Relaxed point defects in TeCdHg4S4 (I-4)

Each is one defect in a periodic cell, named by the atoms that it adds and removes. Nearby atoms may have rearranged, and its site needn't be the most stable one. Unless it was free, the lattice is the bulk crystal's, which may come from another functional.

Te in place of one Hg atom (Cd5Hg19S20Te6, charge +1, atomic moments summing to 0.6 μB), loosely relaxed in r2SCAN+rVV10:
50
Lattice="0 9.4789 0 -9.4789 0 0 -4.7395 4.7395 15.0574" pbc="T T T"
S -3.733 1.78 0.023
Te -9.298 9.404 0.105
Hg -5.682 2.871 1.19
Hg -3.631 6.616 1.266
Cd -9.466 4.763 1.495
Hg -1.859 0.965 1.662
Te -6.982 8.208 1.987
S -3.033 8.556 2.915
S -6.6 1.043 3
S -1.022 2.975 2.969
Te -4.837 4.789 3.014
S -8.684 6.548 3.161
Hg -8.667 2.021 4.387
Hg -10.765 7.592 4.411
Cd -4.76 9.533 4.535
Hg -2.855 3.748 4.666
Hg -6.795 5.758 4.833
S -7.68 3.736 6.037
S -11.316 5.665 6.008
S -5.682 7.687 6.025
Te -9.449 9.425 6.028
S -3.776 11.305 6.032
Hg -5.738 2.749 7.366
Hg -3.73 6.697 7.364
Cd -9.488 4.746 7.525
Hg -11.406 10.515 7.691
Hg -7.467 8.422 7.766
S -10.41 2.934 9.044
Te -4.752 4.737 9.036
S -2.948 8.563 8.986
S -6.557 10.423 9.024
S -8.557 6.548 9.051
Hg -10.528 7.573 10.317
Hg -8.445 11.473 10.359
Cd -4.741 9.487 10.535
Hg -12.218 3.741 10.697
Hg -6.713 5.789 10.709
S -7.651 3.819 12.03
S -11.288 5.725 11.995
Te -9.429 9.475 12.046
S -3.842 11.349 12.018
S -5.662 7.661 12.06
Hg -13.224 6.631 13.359
Hg -5.754 12.366 13.399
Cd -9.468 4.819 13.483
Hg -11.558 10.388 13.566
Hg -7.471 8.42 13.737
S -10.341 12.342 14.908
S -12.434 8.514 15.033
S -6.485 10.423 14.98

Te in place of one Cd atom (Cd4Hg20S20Te6, charge +2), relaxed in r2SCAN+rVV10:
50
Lattice="0 9.4789 0 -9.4789 0 0 -4.7395 4.7395 15.0574" pbc="T T T"
S -3.842 1.844 0.009
S -5.619 7.634 0.006
Te -9.467 9.478 0.038
Hg -5.796 2.774 1.355
Hg -3.69 6.706 1.39
Te -9.478 4.741 1.529
Hg -2.043 1.019 1.612
Hg -7.412 8.458 1.618
Te -4.736 4.728 3.003
S -2.914 8.55 2.99
S -6.543 10.413 2.984
S -10.433 2.903 3.064
S -8.518 6.612 3.081
Hg -8.361 1.936 4.405
Hg -10.579 7.545 4.423
Cd -4.732 9.479 4.517
Hg -2.882 3.738 4.836
Hg -6.605 5.745 4.812
S -7.674 3.804 6.003
S -11.283 5.679 6.013
Te -9.472 9.486 6.026
S -5.672 7.699 6.052
S -3.808 11.257 6.065
Hg -5.781 2.769 7.366
Hg -3.717 6.706 7.365
Cd -9.478 4.736 7.546
Hg -7.514 8.438 7.735
Hg -11.437 10.512 7.737
S -10.394 2.918 9.049
Te -4.732 4.73 9.035
S -8.537 6.547 9.048
S -2.922 8.532 9.009
S -6.542 10.411 9.011
Hg -10.506 7.518 10.319
Hg -8.436 11.409 10.337
Cd -4.729 9.477 10.511
Hg -12.216 3.704 10.684
Hg -6.719 5.752 10.692
S -7.701 3.792 12.009
S -11.249 5.675 12.004
S -5.681 7.668 12.033
S -3.795 11.29 12.041
Te -9.484 9.47 12.059
Hg -13.256 6.534 13.203
Hg -5.703 12.412 13.226
Cd -9.474 4.741 13.548
Hg -7.518 8.381 13.647
Hg -11.446 10.569 13.668
S -12.457 8.51 14.966
S -6.5 10.424 14.992

Te in place of one Cd atom (Cd4Hg20S20Te6, charge +1, atomic moments summing to 0.7 μB), relaxed in r2SCAN+rVV10:
50
Lattice="0 9.4789 0 -9.4789 0 0 -4.7395 4.7395 15.0574" pbc="T T T"
S -5.668 7.627 0.031
S -3.813 1.744 0.079
Te -0.038 9.417 0.074
Te -9.236 5.213 1.146
Hg -5.75 2.779 1.385
Hg -3.707 6.687 1.393
Hg -7.42 8.501 1.701
Hg -1.938 1.117 1.792
S -6.546 0.983 3.041
S -0.947 3.052 3.009
S -2.925 8.554 2.979
Te -4.745 4.741 3.051
S -8.492 6.675 3.189
Hg -8.533 1.987 4.273
Hg -10.638 7.523 4.461
Cd -4.74 9.463 4.526
Hg -2.779 3.635 4.731
Hg -6.646 5.721 4.867
S -7.693 3.753 6.011
S -11.317 5.638 6.025
Te -9.449 9.488 6.012
S -5.659 7.682 6.076
S -3.802 11.249 6.066
Hg -5.784 2.747 7.337
Hg -3.705 6.689 7.393
Cd -9.481 4.732 7.53
Hg -7.509 8.443 7.739
Hg -11.422 10.473 7.707
S -10.402 2.903 9.035
Te -4.748 4.704 9.038
S -8.559 6.551 9.04
S -2.931 8.53 9.03
S -6.521 10.403 9.025
Hg -8.422 11.436 10.316
Hg -10.522 7.51 10.358
Cd -4.724 9.475 10.556
Hg -12.215 3.689 10.67
Hg -6.721 5.787 10.673
S -7.72 3.827 11.984
S -11.26 5.651 12.015
Te -9.43 9.464 12.024
S -5.669 7.65 12.059
S -3.797 11.301 12.065
Hg -5.775 12.366 13.24
Hg -13.274 6.456 13.269
Cd -9.491 4.71 13.574
Hg -11.391 10.545 13.636
Hg -7.569 8.247 13.68
S -12.345 8.439 14.888
S -6.658 10.419 14.873

Hg in place of one S atom (Cd5Hg21S19Te5, charge +2), relaxed in r2SCAN+rVV10:
50
Lattice="0 9.4789 0 -9.4789 0 0 -4.7395 4.7395 15.0574" pbc="T T T"
S -3.721 1.74 0.013
Hg -7.653 3.721 0.026
S -5.68 7.661 0.077
Hg -3.666 6.677 1.307
Hg -1.878 0.917 1.727
Hg -5.326 2.489 1.744
Hg -7.585 8.378 1.676
Cd -9.79 4.875 1.803
Te -4.817 4.818 3.043
S -2.954 8.504 2.999
S -0.999 2.877 3.089
S -8.557 6.574 3.112
S -6.626 10.321 3.075
Hg -8.48 1.982 4.403
Hg -10.585 7.534 4.438
Cd -4.75 9.427 4.567
Hg -2.874 3.7 4.749
Hg -6.804 5.763 4.846
S -11.298 5.635 6.022
S -7.677 3.752 6.057
S -5.666 7.628 6.078
Te -9.463 9.456 6.054
S -3.83 11.257 6.06
Hg -5.763 2.75 7.398
Hg -3.704 6.635 7.37
Cd -9.507 4.686 7.553
Hg -7.471 8.454 7.721
Hg -11.451 10.487 7.686
S -8.551 6.541 9.009
S -2.993 8.538 9
Te -4.79 4.737 9.087
S -6.567 10.413 9.05
S -10.392 12.331 9.069
Hg -10.558 7.495 10.18
Hg -8.469 11.344 10.424
Cd -4.771 9.457 10.546
Hg -12.273 3.587 10.606
Hg -6.852 5.708 10.715
S -11.204 5.594 11.921
S -5.799 7.669 12.06
Te -9.472 9.302 12.068
S -3.877 11.28 12.095
S -7.723 13.224 12.064
Hg -13.295 6.473 12.752
Hg -11.284 10.833 13.415
Hg -5.748 12.454 13.417
Cd -9.506 4.713 13.59
Hg -7.509 8.489 13.899
Te -14.089 4.907 15.028
S -6.475 10.48 15.017

Hg in place of one Te atom (Cd5Hg21S20Te4, charge +2), relaxed in r2SCAN+rVV10:
50
Lattice="0 9.4789 0 -9.4789 0 0 -4.7395 4.7395 15.0574" pbc="T T T"
S -3.692 1.789 0.02
S -5.815 7.697 0.006
Hg -5.712 2.767 1.27
Hg -3.804 6.701 1.26
Cd -9.496 4.748 1.404
Hg -2.182 1.147 1.992
Hg -7.324 8.329 1.969
S -6.588 0.989 2.955
S -10.391 2.977 2.994
Te -4.771 4.751 2.982
S -8.613 6.521 3.001
S -2.948 8.494 2.95
Hg -8.464 1.999 4.402
Hg -10.54 7.513 4.396
Cd -4.763 9.492 4.486
Hg -2.822 3.732 4.699
Hg -6.711 5.786 4.716
S -7.682 3.83 6.003
S -11.324 5.677 5.998
S -5.704 7.698 6.012
Te -9.509 9.496 6.014
S -3.826 11.296 6.004
Hg -5.786 2.776 7.335
Hg -3.741 6.73 7.326
Cd -9.506 4.754 7.522
Hg -7.526 8.475 7.695
Hg -11.487 10.533 7.692
S -10.431 2.934 9.04
Te -4.76 4.756 9.016
S -8.581 6.584 9.031
S -2.972 8.558 9.003
S -6.563 10.44 9.016
Hg -10.549 7.549 10.309
Hg -8.474 11.441 10.323
Cd -4.762 9.499 10.535
Hg -12.276 3.703 10.649
Hg -6.735 5.818 10.626
S -7.731 3.876 12.013
S -11.271 5.648 12.019
Te -9.499 9.482 12.043
S -5.746 7.685 12.081
S -13.269 11.309 12.092
Hg -13.086 6.935 13.045
Hg -5.941 12.056 13.048
Cd -9.503 4.756 13.607
Hg -7.556 8.519 13.77
Hg -11.454 10.445 13.758
S -12.432 8.431 15.016
S -6.561 10.539 15.013
Hg -4.728 14.206 15.021

Hg in place of one Te atom (Cd5Hg21S20Te4, charge -2), relaxed in r2SCAN+rVV10:
50
Lattice="0 9.4789 0 -9.4789 0 0 -4.7395 4.7395 15.0574" pbc="T T T"
S -7.663 3.743 -0.001
S -5.99 7.858 0.134
S -3.579 1.594 0.164
Hg -5.613 2.723 1.187
Hg -3.823 6.94 1.218
Cd -9.53 4.768 1.429
Hg -7.903 8.825 1.74
Hg -0.917 10.016 2.154
Te -4.738 4.81 2.888
S -10.407 2.99 3.025
S -8.581 6.553 2.975
S -2.902 8.557 3.014
S -6.466 1.084 3.071
Hg -8.332 2.205 4.352
Hg -10.601 7.286 4.354
Cd -4.707 9.486 4.506
Hg -2.865 3.674 4.577
Hg -6.73 5.766 4.565
Te -9.51 9.494 5.86
S -5.676 7.644 5.974
S -3.815 11.308 6.04
S -7.641 3.908 6.109
S -11.38 5.58 6.067
Hg -5.725 2.808 7.396
Hg -3.769 6.721 7.376
Hg -7.579 8.44 7.541
Cd -9.526 4.752 7.589
Hg -11.401 10.483 7.623
S -6.61 10.389 8.934
S -10.499 2.904 9.033
S -8.568 6.613 9.015
S -2.938 8.559 8.987
Te -4.79 4.783 9.115
Hg -8.509 11.37 10.279
Hg -10.499 7.599 10.38
Cd -4.804 9.467 10.453
Hg -12.292 3.675 10.766
Hg -6.819 5.811 10.786
S -7.902 3.807 11.924
S -11.268 5.682 11.977
S -5.779 7.747 12.04
S -3.852 11.219 12.024
Te -9.51 9.514 12.153
Hg -13.162 6.825 13.23
Hg -5.974 12.17 13.168
Cd -9.544 4.796 13.642
Hg -11.511 10.592 13.833
Hg -7.605 8.332 13.908
Hg -4.934 4.776 14.528
S -6.651 10.481 15.013

Hg in place of one Te atom (Cd5Hg21S20Te4, charge -4), loosely relaxed in r2SCAN+rVV10:
50
Lattice="0 9.4789 0 -9.4789 0 0 -4.7395 4.7395 15.0574" pbc="T T T"
Hg -7.102 8.393 0.958
Hg -2.309 1.181 1.053
Hg -9.408 9.583 1.284
Hg -5.967 2.802 1.442
Hg -3.46 6.694 1.427
Cd -9.474 4.774 1.553
S -1.07 3.041 3.049
Te -4.746 4.771 3.011
S -8.448 6.597 2.978
S -3.019 8.62 3.052
S -6.454 10.4 3.113
Hg -8.535 1.954 4.044
Hg -10.466 7.583 4.107
Hg -6.796 5.784 4.692
Cd -4.739 9.464 4.671
Hg -2.817 3.718 4.758
S -7.694 3.716 5.931
S -11.258 5.757 5.943
Te -9.465 9.49 5.959
S -5.664 7.591 6.118
S -3.798 11.314 6.147
Hg -5.854 2.799 7.383
Cd -9.474 4.726 7.418
Hg -3.632 6.659 7.391
Hg -7.531 8.47 7.692
Hg -11.397 10.437 7.716
S -10.402 2.934 8.968
S -8.563 6.521 8.967
S -2.906 8.513 9.047
S -6.561 10.402 9.039
Te -4.738 4.722 9.064
Hg -10.505 7.391 10.45
Hg -8.435 11.55 10.423
Cd -4.744 9.454 10.562
Hg -12.202 3.584 10.725
Hg -6.774 5.838 10.721
S -7.558 3.817 12.028
S -11.395 5.612 12.029
Te -9.464 9.461 11.979
S -5.647 7.642 12.061
S -3.804 11.24 12.054
Cd -9.47 4.72 13.412
Hg -13.595 5.999 13.637
Hg -7.324 8.753 13.714
Hg -11.613 10.149 13.705
Hg -5.314 12.962 13.696
S -10.021 12.065 14.749
S -8.909 6.83 14.776
S -12.648 8.247 15.015
S -6.296 10.707 14.97

Hg in place of one Te atom (Cd5Hg21S20Te4, charge -3, atomic moments summing to 0.6 μB), loosely relaxed in r2SCAN+rVV10:
50
Lattice="0 9.4789 0 -9.4789 0 0 -4.7395 4.7395 15.0574" pbc="T T T"
Hg -7.029 8.514 0.999
Hg -2.386 1.013 1.101
Hg -9.432 9.517 1.32
Hg -5.964 2.818 1.399
Hg -3.485 6.694 1.408
Cd -9.476 4.761 1.556
S -8.453 6.602 2.947
S -1.058 2.967 2.984
Te -4.737 4.758 2.997
S -3.034 8.552 3.11
S -6.43 10.445 3.12
Hg -8.52 1.969 4.087
Hg -10.457 7.526 4.155
Hg -2.774 3.703 4.707
Hg -6.779 5.785 4.652
Cd -4.746 9.476 4.693
S -7.685 3.743 5.942
S -11.27 5.729 5.965
Te -9.465 9.488 5.957
S -5.683 7.591 6.116
S -3.78 11.332 6.141
Hg -5.826 2.812 7.367
Cd -9.466 4.731 7.442
Hg -3.655 6.667 7.384
Hg -7.529 8.49 7.689
Hg -11.397 10.435 7.716
S -10.396 2.928 8.981
S -8.567 6.549 8.979
S -6.543 10.414 9.044
Te -4.738 4.732 9.077
S -2.925 8.524 9.057
Hg -10.525 7.397 10.432
Hg -8.418 11.55 10.402
Cd -4.742 9.476 10.599
Hg -12.202 3.581 10.72
Hg -6.751 5.899 10.707
S -7.583 3.858 11.989
S -11.374 5.615 12.023
Te -9.465 9.472 11.976
S -5.618 7.648 12.114
S -3.831 11.284 12.109
Cd -9.465 4.73 13.428
Hg -13.558 5.906 13.6
Hg -5.422 12.998 13.622
Hg -7.324 8.791 13.687
Hg -11.627 10.106 13.675
S -10.049 12.074 14.747
S -8.859 6.838 14.786
S -12.67 8.217 14.998
S -6.292 10.728 14.975

Cd in place of one S atom (Cd6Hg20S19Te5, charge +2), relaxed in r2SCAN+rVV10:
50
Lattice="0 9.4789 0 -9.4789 0 0 -4.7395 4.7395 15.0574" pbc="T T T"
Te -9.439 0.04 0.008
S -5.665 7.697 0.042
Hg -3.666 6.711 1.287
Hg -1.916 1.013 1.745
Hg -5.366 2.562 1.665
Cd -9.73 4.893 1.721
Hg -7.518 8.417 1.688
Te -4.768 4.839 3.034
S -2.943 8.532 2.974
S -0.974 2.936 3.071
S -8.529 6.585 3.079
S -6.595 10.37 3.052
Hg -8.475 1.99 4.386
Hg -10.549 7.561 4.38
Cd -4.732 9.441 4.548
Hg -2.843 3.727 4.767
Hg -6.771 5.77 4.818
S -7.67 3.773 6.037
S -11.275 5.68 5.993
Te -9.46 9.475 6.038
S -3.809 11.272 6.035
S -5.674 7.656 6.058
Hg -3.698 6.671 7.328
Hg -5.761 2.749 7.362
Cd -9.487 4.735 7.534
Hg -7.49 8.45 7.722
Hg -11.435 10.517 7.684
S -10.4 2.905 9.045
Te -4.777 4.756 9.031
S -8.547 6.557 9.035
S -2.965 8.552 8.968
S -6.545 10.415 9.026
Hg -10.568 7.504 10.219
Hg -8.444 11.415 10.342
Cd -4.732 9.472 10.516
Hg -12.257 3.688 10.607
Hg -6.761 5.771 10.696
S -7.7 3.792 12.004
S -11.235 5.659 11.961
Te -9.457 9.382 12.014
S -3.847 11.316 12.045
S -5.72 7.693 12.058
Hg -13.307 6.44 13.03
Hg -5.792 12.357 13.341
Hg -11.296 10.829 13.421
Cd -9.478 4.734 13.535
Hg -7.512 8.475 13.788
S -8.461 6.502 15.04
Cd -12.275 8.494 15.026
S -6.507 10.458 14.991

Cd in place of one S atom (Cd6Hg20S19Te5, charge +4), loosely relaxed in r2SCAN+rVV10:
50
Lattice="0 9.4789 0 -9.4789 0 0 -4.7395 4.7395 15.0574" pbc="T T T"
S -3.754 2.01 0.013
S -5.601 7.866 0.093
Hg -3.551 6.758 1.071
Hg -2.078 0.675 1.356
Hg -7.722 8.06 1.489
Cd -8.532 1.853 1.714
Cd -10.058 4.936 1.944
Hg -5.303 2.39 1.958
Te -4.691 4.881 2.865
S -0.989 2.768 3.008
S -3.019 8.516 2.961
S -6.728 10.247 3.119
S -8.547 6.488 3.156
Hg -10.594 7.609 4.251
Cd -4.724 9.478 4.585
Hg -6.565 5.82 4.72
Hg -3.031 3.869 4.871
Hg -8.711 2.145 5.012
S -11.206 5.699 5.954
S -3.819 11.32 6.037
S -7.499 3.932 6.117
S -5.595 7.668 6.082
Te -9.464 9.305 6.121
Hg -3.591 6.666 7.328
Hg -5.659 2.777 7.535
Cd -9.419 4.809 7.533
Hg -11.429 10.531 7.641
Hg -7.292 8.521 7.768
S -10.372 2.927 8.961
S -8.503 6.648 9.021
S -3.005 8.604 8.958
Te -4.774 4.871 9.111
S -6.554 10.495 9.126
Hg -10.63 7.433 10.045
Hg -8.648 11.239 10.374
Hg -12.27 3.574 10.488
Cd -4.765 9.424 10.556
Hg -6.883 5.779 10.742
S -11.159 5.584 11.853
S -7.856 3.797 12.008
S -5.806 7.713 12.128
Te -9.483 9.23 12.069
S -13.164 11.224 12.068
Hg -13.21 6.583 12.479
Hg -5.773 12.294 12.621
Hg -10.984 10.998 13.428
Cd -9.473 4.974 13.623
Hg -7.443 8.792 13.966
Te -14.082 4.822 14.823
S -6.248 10.71 14.951

Cd in place of one S atom (Cd6Hg20S19Te5, charge -2), loosely relaxed in r2SCAN+rVV10:
50
Lattice="0 9.4789 0 -9.4789 0 0 -4.7395 4.7395 15.0574" pbc="T T T"
S -3.8 1.806 0.044
Cd -8.444 2.763 0.735
Hg -3.83 6.857 1.208
Hg -5.831 3.025 1.266
Hg -1.966 0.942 1.598
Hg -7.333 8.525 1.571
Cd -9.776 5.139 1.685
S -10.29 2.941 2.941
S -2.853 8.498 2.999
Te -4.49 4.791 3.052
S -8.446 6.687 3.066
S -6.361 10.334 3.073
Hg -8.288 1.917 4.269
Hg -10.475 7.49 4.445
Hg -6.57 5.692 4.621
Cd -4.653 9.342 4.607
Hg -2.651 3.551 4.739
S -7.664 3.798 5.968
S -11.287 5.641 6.03
Te -9.507 9.564 6.024
S -5.633 7.564 6.11
S -3.745 11.205 6.096
Hg -5.747 2.779 7.28
Cd -9.477 4.695 7.515
Hg -3.638 6.691 7.472
Hg -7.509 8.454 7.624
Hg -11.437 10.485 7.867
S -8.588 6.569 8.97
S -6.587 10.441 8.96
S -10.395 2.942 9.089
Te -4.714 4.669 9.073
S -2.892 8.51 9.131
Hg -8.426 11.384 10.432
Hg -10.31 7.627 10.505
Cd -4.769 9.601 10.5
Hg -6.799 5.693 10.626
Hg -12.221 3.682 10.835
S -5.94 7.747 11.841
S -7.737 3.829 12.089
S -11.262 5.696 12.06
S -13.182 11.232 12.116
Te -9.665 9.653 12.233
Hg -13.181 7.177 12.934
Hg -5.695 12.303 13.195
Cd -9.572 4.66 13.701
Hg -7.596 8.452 13.696
Hg -11.96 9.514 14.076
Te -14.089 4.85 14.948
S -10.59 12.121 14.897
S -6.598 10.525 14.953

Cd in place of one S atom (Cd6Hg20S19Te5, charge -4), loosely relaxed in r2SCAN+rVV10:
50
Lattice="0 9.4789 0 -9.4789 0 0 -4.7395 4.7395 15.0574" pbc="T T T"
Cd -8.407 2.755 0.533
Hg -5.773 2.638 0.758
Cd -9.527 5.179 1.444
Hg -3.895 6.821 1.44
Hg -7.442 8.604 1.608
Hg -1.918 0.902 1.74
S -10.274 3.034 2.87
Te -4.715 4.567 2.9
S -8.512 6.74 3.138
S -2.91 8.523 3.136
S -6.384 10.367 3.121
Hg -8.315 2.045 4.2
Hg -10.512 7.451 4.522
Hg -2.716 3.572 4.561
Hg -6.596 5.681 4.557
Cd -4.74 9.383 4.7
S -7.664 3.812 6.018
S -11.345 5.575 6.036
Te -9.502 9.611 5.975
S -5.636 7.498 6.11
S -3.789 11.275 6.103
Hg -5.783 2.765 7.382
Cd -9.519 4.658 7.537
Hg -3.656 6.622 7.523
Hg -7.539 8.448 7.56
Hg -11.472 10.457 7.793
S -8.609 6.576 8.93
S -6.628 10.372 8.998
S -2.894 8.497 9.109
S -10.375 12.329 9.058
Te -4.749 4.661 9.153
Hg -10.29 7.631 10.533
Cd -4.835 9.431 10.528
Hg -8.486 11.242 10.534
Hg -6.846 5.802 10.694
Hg -12.202 3.596 10.85
S -10.983 5.473 11.886
S -5.88 7.665 12
S -13.244 11.16 12.041
S -7.628 13.227 11.998
Te -9.868 9.684 12.339
Hg -12.593 7.525 12.869
Hg -5.679 12.242 13.288
Hg -7.609 8.638 13.576
Cd -9.369 4.645 13.65
Hg -12.294 10.102 14.542
Te -14.151 4.839 14.965
S -8.229 6.504 14.965
S -6.731 10.605 15.048
S -10.498 12.32 15.001

Cd in place of one S atom (Cd6Hg20S19Te5, charge -3, atomic moments summing to 0.6 μB), loosely relaxed in r2SCAN+rVV10:
50
Lattice="0 9.4789 0 -9.4789 0 0 -4.7395 4.7395 15.0574" pbc="T T T"
Cd -8.379 2.772 0.616
Hg -5.773 2.508 0.83
Hg -3.959 6.775 1.425
Cd -9.626 5.177 1.517
Hg -7.5 8.558 1.592
Hg -1.913 0.829 1.685
S -10.322 2.999 2.873
Te -4.768 4.528 2.881
S -2.933 8.495 3.106
S -6.423 10.307 3.131
S -8.532 6.728 3.162
Hg -8.347 2.019 4.191
Hg -10.518 7.52 4.53
Hg -2.746 3.67 4.568
Hg -6.594 5.699 4.575
Cd -4.717 9.404 4.698
S -7.669 3.803 5.986
S -11.322 5.609 6.045
Te -9.482 9.619 6.022
S -5.617 7.512 6.103
S -3.769 11.309 6.081
Hg -5.783 2.796 7.35
Cd -9.496 4.671 7.534
Hg -3.666 6.625 7.533
Hg -7.514 8.434 7.592
Hg -11.489 10.483 7.799
S -8.507 6.534 8.957
S -6.545 10.371 8.972
S -10.342 2.857 9.058
Te -4.734 4.651 9.146
S -12.345 8.495 9.109
Hg -10.229 7.602 10.474
Hg -8.415 11.229 10.469
Cd -4.775 9.446 10.553
Hg -12.169 3.591 10.824
Hg -6.727 5.827 10.776
S -11.04 5.521 11.884
S -7.652 3.77 11.971
S -5.778 7.696 12.075
S -13.26 11.215 12.081
Te -9.824 9.696 12.238
Hg -12.44 7.619 12.95
Hg -5.758 12.241 13.297
Hg -7.652 8.597 13.536
Cd -9.433 4.611 13.608
Hg -12.465 10.152 14.552
Te -14.136 4.892 14.907
S -8.277 6.471 14.945
S -6.774 10.582 15.04
S -10.553 12.275 14.973

Cd in place of one Te atom (Cd6Hg20S20Te4, charge +4), loosely relaxed in r2SCAN+rVV10:
50
Lattice="0 9.4789 0 -9.4789 0 0 -4.7395 4.7395 15.0574" pbc="T T T"
S -1.786 6.02 0.003
S -3.463 1.783 0.139
S -6.045 7.659 0.24
Cd -9.479 4.734 1.235
Hg -3.893 6.809 1.206
Hg -5.991 2.968 1.46
Hg -1.953 1.073 2.374
Hg -7.451 8.367 2.497
S -10.205 3.017 3
Te -4.524 4.678 2.963
S -8.57 6.339 3.04
S -2.873 8.435 2.986
S -6.46 0.984 3.066
Hg -10.459 7.392 4.418
Hg -8.349 2.001 4.526
Hg -6.548 5.563 4.62
Cd -4.638 9.404 4.574
Hg -2.594 3.614 4.778
S -11.336 5.646 6.03
S -5.619 7.546 5.982
Te -9.551 9.489 6.005
S -3.738 11.253 6.034
S -7.628 3.842 6.133
Hg -5.662 2.841 7.312
Hg -3.733 6.692 7.423
Cd -9.547 4.764 7.547
Hg -7.445 8.479 7.452
Hg -11.513 10.465 7.778
S -8.683 6.716 8.948
S -6.42 10.358 8.921
S -10.468 2.934 9.092
S -12.296 8.443 9.09
Te -4.394 4.559 9.153
Hg -6.757 5.588 9.799
Hg -8.444 11.288 9.854
Cd -4.615 9.521 10.447
Hg -10.344 7.734 10.6
Hg -12.009 3.519 11.114
S -7.886 3.882 12.11
S -11.077 5.647 12.104
S -5.74 7.808 12.095
Te -9.447 9.779 12.145
S -13.275 11.168 12.222
Hg -13.1 6.831 12.587
Hg -5.998 12.013 12.774
Cd -6.88 5.893 13.128
Cd -9.684 4.725 14.017
Hg -7.808 8.822 14.148
Hg -11.466 10.338 14.054
S -12.503 8.222 14.894

Cd in place of one Te atom (Cd6Hg20S20Te4, charge -2), loosely relaxed in r2SCAN+rVV10:
50
Lattice="0 9.4789 0 -9.4789 0 0 -4.7395 4.7395 15.0574" pbc="T T T"
S -3.622 1.566 0.148
S -5.974 7.848 0.117
Hg -5.664 2.747 1.057
Hg -3.787 6.903 1.144
Cd -9.533 4.785 1.381
Hg -7.753 8.754 1.99
Hg -0.924 10.028 2.206
Te -4.747 4.793 2.831
S -10.393 3.018 3.022
S -8.586 6.531 3.007
S -2.92 8.532 2.991
S -6.446 1.147 3.088
Hg -8.351 2.225 4.381
Hg -10.641 7.282 4.36
Hg -2.884 3.669 4.543
Cd -4.688 9.491 4.504
Hg -6.682 5.726 4.564
Te -9.514 9.493 5.82
S -5.668 7.644 5.947
S -3.821 11.321 6.032
S -7.634 3.915 6.12
S -1.916 5.57 6.051
Hg -5.717 2.813 7.438
Hg -3.792 6.683 7.389
Hg -7.566 8.435 7.515
Cd -9.538 4.76 7.587
Hg -11.406 10.474 7.608
S -6.604 10.371 8.92
S -10.482 2.885 9.002
S -8.598 6.646 8.981
S -2.951 8.56 8.954
Te -4.8 4.787 9.146
Hg -8.505 11.318 10.289
Hg -10.519 7.648 10.393
Cd -4.79 9.467 10.472
Hg -12.249 3.642 10.768
Hg -6.89 5.833 10.786
S -7.962 3.808 11.852
S -11.273 5.708 11.892
S -5.795 7.735 12.01
S -3.908 11.262 11.999
Te -9.504 9.51 12.18
Hg -13.279 6.62 13.301
Hg -5.974 12.529 13.317
Cd -9.592 4.805 13.574
Hg -11.583 10.63 13.76
Hg -7.559 8.305 13.939
Cd -14.081 14.134 14.856
S -12.42 8.529 14.991
S -6.644 10.459 14.951

Cd in place of one Te atom (Cd6Hg20S20Te4, charge -4), relaxed in r2SCAN+rVV10:
50
Lattice="0 9.4789 0 -9.4789 0 0 -4.7395 4.7395 15.0574" pbc="T T T"
S -5.674 7.665 0.002
Hg -3.37 7.122 0.963
Hg -7.857 8.658 1.284
Hg -5.763 2.832 1.373
Cd -9.412 4.737 1.522
Hg -0.657 0.739 1.803
Te -4.585 4.964 2.789
S -8.505 6.583 3.026
S -2.807 8.673 3.007
S -6.459 10.426 3.012
S -10.354 3.056 3.158
Hg -8.305 2.042 4.318
Hg -10.579 7.336 4.265
Hg -6.622 5.752 4.514
Cd -4.676 9.436 4.482
Hg -2.926 3.665 4.556
Te -9.491 9.467 5.923
S -7.577 3.87 6.014
S -11.358 5.62 6.015
S -5.675 7.651 6.017
S -3.784 11.283 6.039
Hg -5.707 2.777 7.381
Hg -3.716 6.716 7.383
Cd -9.451 4.78 7.466
Hg -7.546 8.466 7.636
Hg -11.34 10.532 7.699
S -10.417 3.002 9.009
S -8.676 6.632 9.013
S -2.937 8.59 8.962
S -6.635 10.457 8.988
Te -4.861 4.805 9.069
Hg -10.645 7.485 10.525
Cd -4.823 9.472 10.482
Hg -8.468 11.517 10.459
Hg -12.287 3.759 10.708
Hg -6.916 5.874 10.786
S -13.08 11.167 11.858
S -5.696 7.685 11.976
S -7.875 3.937 12.084
S -11.778 5.821 12.084
Te -9.45 9.478 12.069
Cd -9.918 4.834 13.403
Hg -7.44 8.402 13.801
Hg -11.469 10.369 13.856
Hg -4.462 6.145 14.026
Hg -4.521 12.494 14.058
Cd -6.811 4.618 14.5
S -6.362 10.384 14.917
S -8.654 6.485 14.958
S -12.49 8.347 14.997

Cd in place of one Te atom (Cd6Hg20S20Te4, charge -1, atomic moments summing to 0.6 μB), loosely relaxed in r2SCAN+rVV10:
50
Lattice="0 9.4789 0 -9.4789 0 0 -4.7395 4.7395 15.0574" pbc="T T T"
S -5.976 7.833 0.129
S -3.603 1.634 0.167
Hg -5.69 2.72 1.104
Hg -3.814 6.859 1.223
Cd -9.549 4.755 1.377
Hg -7.817 8.69 1.974
Hg -0.915 10.006 2.143
Te -4.767 4.756 2.866
S -10.414 2.987 3
S -8.591 6.485 3.015
S -2.921 8.544 2.987
S -6.488 1.086 3.059
Hg -8.379 2.193 4.37
Hg -10.63 7.307 4.353
Cd -4.695 9.506 4.495
Hg -2.853 3.679 4.56
Hg -6.679 5.749 4.617
Te -9.51 9.487 5.867
S -5.686 7.678 5.974
S -3.818 11.326 6.032
S -7.641 3.897 6.106
S -1.911 5.586 6.054
Hg -5.729 2.802 7.407
Hg -3.785 6.709 7.363
Cd -9.528 4.767 7.575
Hg -7.571 8.459 7.566
Hg -11.408 10.498 7.62
S -10.47 2.906 9.018
S -8.598 6.637 9.006
S -2.952 8.568 8.962
S -6.614 10.409 8.953
Te -4.802 4.787 9.114
Hg -8.507 11.377 10.319
Hg -10.533 7.624 10.372
Cd -4.79 9.486 10.461
Hg -12.269 3.676 10.735
Hg -6.842 5.836 10.752
S -7.89 3.841 11.938
S -11.259 5.692 11.946
S -5.819 7.77 12.023
S -3.833 11.244 12.014
Te -9.52 9.519 12.149
Hg -13.292 6.674 13.152
Hg -5.871 12.396 13.182
Cd -9.559 4.815 13.644
Hg -11.531 10.579 13.831
Hg -7.611 8.373 13.922
Cd -14.107 4.678 14.745
S -12.462 8.448 14.974
S -6.63 10.534 14.96
